Relaxed surfaces of CuTcO4 (Cmcm)

Miller indices refer to the conventional cell with roughly a = 5.8 Å, b = 8.3 Å, c = 6.5 Å. A slab's termination, or an adsorbate's site, needn't be the most stable one. Unless it was free, the lattice is the bulk crystal's, which may come from another functional.

A (112) slab (8 Cu, 32 O and 8 Tc atoms), relaxed in r2SCAN with the first 24 atoms held:
48
Lattice="5.0719 0 0 -1.5741 11.5175 0 0 0 26.2267" pbc="T T F"
O 3.332 4.726 10.971
O -0.559 7.9 11.036
O 2.402 1.932 11.178
O 0.009 10.732 11.334
Tc 1.075 7.385 11.386
Cu 1.749 3.936 11.774
Cu 3.498 9.695 11.774
Tc 2.423 0.487 12.162
O 1.914 8.658 12.215
O 1.096 5.94 12.37
O 2.482 11.49 12.512
O 0.166 3.146 12.577
O 1.583 0.79 13.65
O 2.765 3.964 13.715
O -0.921 9.513 13.857
O 3.332 6.796 14.012
Tc 4.398 3.449 14.065
Cu 0 0 14.453
Cu 1.749 5.759 14.453
Tc -0.9 8.068 14.841
O 0.166 4.722 14.893
O 4.419 2.004 15.048
O 0.733 7.554 15.191
O 1.914 10.727 15.256
O 2.56 11.13 6.766
O 1.163 0.674 8.282
Tc 3.33 11.072 8.26
O 3.485 3.148 8.616
O 4.193 5.932 8.589
O -1.216 9.435 8.587
Cu 3.597 7.666 9.099
Cu 2.505 1.634 9.171
O 3.771 0.044 9.486
Tc 4.217 4.453 9.5
O 0.768 4.04 9.921
O 1.875 7.138 9.869
O -0.594 11.414 16.306
O 3.372 8.315 16.358
O 3.049 3.892 16.741
Tc 1.029 11.001 16.726
Cu 4.315 2.302 17.055
Cu 1.65 7.787 17.128
O 3.336 0.788 17.61
O 1.391 6.018 17.64
O 1.053 9.521 17.638
O 0.586 3.262 17.944
Tc 1.917 4.381 17.967
O 2.687 4.323 19.46

A (011) slab (10 Cu, 40 O and 10 Tc atoms), relaxed in r2SCAN with the first 22 atoms held:
60
Lattice="5.8059 0 0 0 10.5442 0 0 0 27.0565" pbc="T T F"
Tc 2.903 8.508 11.51
O 2.903 10.176 11.986
O 1.458 7.732 12.114
O 4.348 7.732 12.114
O 2.903 4.669 12.169
O 0 5.173 12.332
O 1.445 2.111 12.386
O 4.361 2.111 12.386
O 0 10.211 12.515
Tc 0 1.335 12.991
Cu 2.903 3.281 13.528
Cu 0 8.553 13.528
Tc 0 5.227 14.066
O 0 6.895 14.542
O 0 1.389 14.725
O 1.445 4.451 14.67
O 4.361 4.451 14.67
O 2.903 1.892 14.888
O 1.458 9.374 14.942
O 4.348 9.374 14.942
O 2.903 6.93 15.07
Tc 2.903 8.598 15.546
O 0 0.972 6.906
O 0 6.286 7.39
O 1.417 8.81 7.373
O 4.389 8.81 7.373
Tc 0 7.964 7.89
Cu 2.903 9.745 8.361
Cu 0 4.764 8.498
Tc 0 1.219 8.567
O 0 2.938 8.849
O 1.458 0.509 9.253
O 4.348 0.509 9.253
O 0 7.973 9.628
O 1.461 5.406 9.847
O 4.345 5.406 9.847
O 2.903 8.386 9.793
O 2.903 2.943 9.953
Tc 2.903 4.613 10.438
Cu 2.903 1.275 10.924
Cu 0 6.589 10.997
Cu 2.903 5.287 16.133
Cu 0 10.517 16.06
Tc 2.903 1.949 16.619
O 2.903 3.619 17.104
O 1.461 1.156 17.209
O 4.345 1.156 17.209
O 2.903 8.72 17.263
O 0 9.133 17.428
O 1.458 6.053 17.803
O 4.348 6.053 17.803
O 0 3.624 18.207
Tc 0 5.343 18.489
Cu 0 1.798 18.558
Cu 2.903 7.361 18.695
Tc 0 9.142 19.166
O 0 0.275 19.667
O 1.417 8.296 19.683
O 4.389 8.296 19.683
O 0 5.59 20.151

A (110) slab (6 Cu, 24 O and 6 Tc atoms), relaxed in r2SCAN:
36
Lattice="5.0719 0 0 0 6.48 0 0 0 30.8398" pbc="T T F"
O 2.586 4.86 7.251
Tc 2.455 4.86 8.921
O 1.555 3.461 9.447
O 1.555 6.259 9.447
O 4.065 4.86 9.646
Cu 0.085 3.313 10.686
Cu 0.085 6.407 10.686
O 1.037 1.62 11.547
O 3.53 0.229 11.661
O 3.53 3.011 11.661
O 0.787 4.86 12.038
Tc 2.661 1.62 12.237
Tc 0.716 4.86 13.781
O 2.61 1.62 13.979
O 4.907 3.462 14.311
O 4.907 6.258 14.311
O 2.331 4.86 14.467
Cu 3.323 0 15.42
Cu 3.323 3.24 15.42
O 4.315 1.62 16.373
O 1.739 0.222 16.529
O 1.739 3.018 16.529
O 4.036 4.86 16.861
Tc 0.858 1.62 17.059
Tc 3.985 4.86 18.602
O 0.787 1.62 18.802
O 3.116 3.469 19.179
O 3.116 6.251 19.179
O 0.537 4.86 19.293
Cu 1.489 0.073 20.154
Cu 1.489 3.167 20.154
O 2.581 1.62 21.194
O 0.019 0.221 21.392
O 0.019 3.019 21.392
Tc 4.191 1.62 21.919
O 4.06 1.62 23.589

A (112) slab (8 Cu, 32 O and 8 Tc atoms), relaxed in r2SCAN with the first 24 atoms held:
48
Lattice="5.0719 0 0 -1.5741 11.5175 0 0 0 24.0817" pbc="T T F"
O 3.332 8.372 9.899
O 1.016 0.028 9.964
O 2.402 5.577 10.106
O 1.583 2.86 10.261
Tc 1.075 11.031 10.314
Cu 0 1.823 10.702
Cu 1.749 7.582 10.702
O 3.489 0.786 11.142
Tc 2.423 4.132 11.089
O 1.096 9.586 11.297
O 4.056 3.618 11.44
O 0.166 6.791 11.505
O 1.583 4.436 12.577
O 2.765 7.609 12.642
O 0.653 1.642 12.785
O 3.332 10.442 12.94
Tc -0.674 7.095 12.992
Cu 0 3.646 13.38
Cu 1.749 9.405 13.38
Tc 0.674 0.196 13.768
O 0.166 8.368 13.821
O -0.653 5.65 13.976
O 0.733 11.2 14.118
O 3.489 2.855 14.183
O 3.922 2.95 6.182
O 0.867 1.292 7.219
Tc -0.049 2.771 7.44
O 0.974 4.187 7.513
O 3.234 6.824 7.541
O -0.797 9.498 7.53
Cu 1.774 5.746 8.111
Cu -1.46 11.264 8.057
Tc -0.912 8.013 8.409
O 0.681 7.371 8.782
O 1.914 10.766 8.809
O 4.152 2.608 8.927
O 2.669 8.619 15.155
O 4.907 0.462 15.272
O 1.068 3.856 15.3
Tc 2.661 3.214 15.673
Cu -0.025 5.482 15.971
Cu 1.634 11.48 16.025
O 3.586 4.403 16.541
O 2.546 1.729 16.552
O 0.775 7.041 16.568
Tc 1.798 8.456 16.642
O 0.882 9.935 16.863
O 2.898 8.278 17.9

A (010) slab (6 Cu, 24 O and 6 Tc atoms), relaxed in r2SCAN:
36
Lattice="5.8059 0 0 0 6.48 0 0 0 26.9171" pbc="T T F"
O 1.507 4.763 7.384
O 4.299 4.763 7.384
Tc 2.903 4.764 8.399
Cu 0 4.761 8.609
O 0 0.086 9.267
O 0 2.954 9.26
O 2.903 3.352 9.42
O 2.903 6.176 9.421
Tc 0 1.522 10.233
O 1.438 1.524 11.223
O 4.367 1.524 11.223
Cu 2.903 3.144 11.369
Cu 2.903 6.38 11.368
O 1.438 4.761 11.594
O 4.368 4.761 11.594
Tc 0 4.762 12.593
O 2.903 0.118 13.304
O 2.903 2.926 13.306
O 0 3.358 13.613
O 0 6.166 13.612
Tc 2.903 1.522 14.324
O 1.465 1.521 15.323
O 4.341 1.521 15.323
Cu 0 3.14 15.549
Cu 0 6.384 15.548
O 1.464 4.764 15.694
O 4.341 4.764 15.694
Tc 2.903 4.762 16.684
O 0 0.112 17.497
O 0 2.936 17.497
O 2.903 3.326 17.65
O 2.903 6.194 17.657
Cu 2.903 1.521 18.308
Tc 0 1.524 18.519
O 1.396 1.524 19.533
O 4.41 1.524 19.533

A (100) slab (8 Cu, 32 O and 8 Tc atoms), relaxed in r2SCAN:
48
Lattice="6.48 0 0 0 8.3181 0 0 0 26.0393" pbc="T T F"
O 1.62 3.898 7.245
O 4.86 4.42 7.245
O 0.216 1.811 8.485
O 3.024 1.811 8.485
O 3.456 6.507 8.485
O 6.264 6.507 8.485
Tc 1.62 2.851 8.554
Tc 4.86 5.467 8.554
Cu 0 0 8.927
Cu 3.24 0 8.927
O 1.62 3.812 10.031
O 4.86 4.506 10.031
O 4.86 0.166 10.215
O 1.62 8.152 10.215
O 3.46 2.23 11.537
O 6.26 2.23 11.537
Cu 0 4.159 11.452
Cu 3.24 4.159 11.452
O 0.22 6.088 11.537
O 3.02 6.088 11.537
Tc 4.86 1.211 11.63
Tc 1.62 7.107 11.63
O 1.62 3.887 12.938
O 4.86 4.431 12.938
O 4.86 0.272 13.101
O 1.62 8.046 13.101
Tc 1.62 2.948 14.409
Tc 4.86 5.37 14.409
O 0.22 1.929 14.502
O 3.02 1.929 14.502
O 3.46 6.389 14.502
O 6.26 6.389 14.502
Cu 0 0 14.588
Cu 3.24 0 14.588
O 1.62 3.993 15.825
O 4.86 4.325 15.825
O 4.86 0.347 16.008
O 1.62 7.971 16.008
Cu 0 4.159 17.113
Cu 3.24 4.159 17.113
Tc 4.86 1.308 17.486
Tc 1.62 7.01 17.486
O 3.456 2.348 17.554
O 6.264 2.348 17.554
O 0.216 5.97 17.554
O 3.024 5.97 17.554
O 4.86 0.261 18.795
O 1.62 8.058 18.795
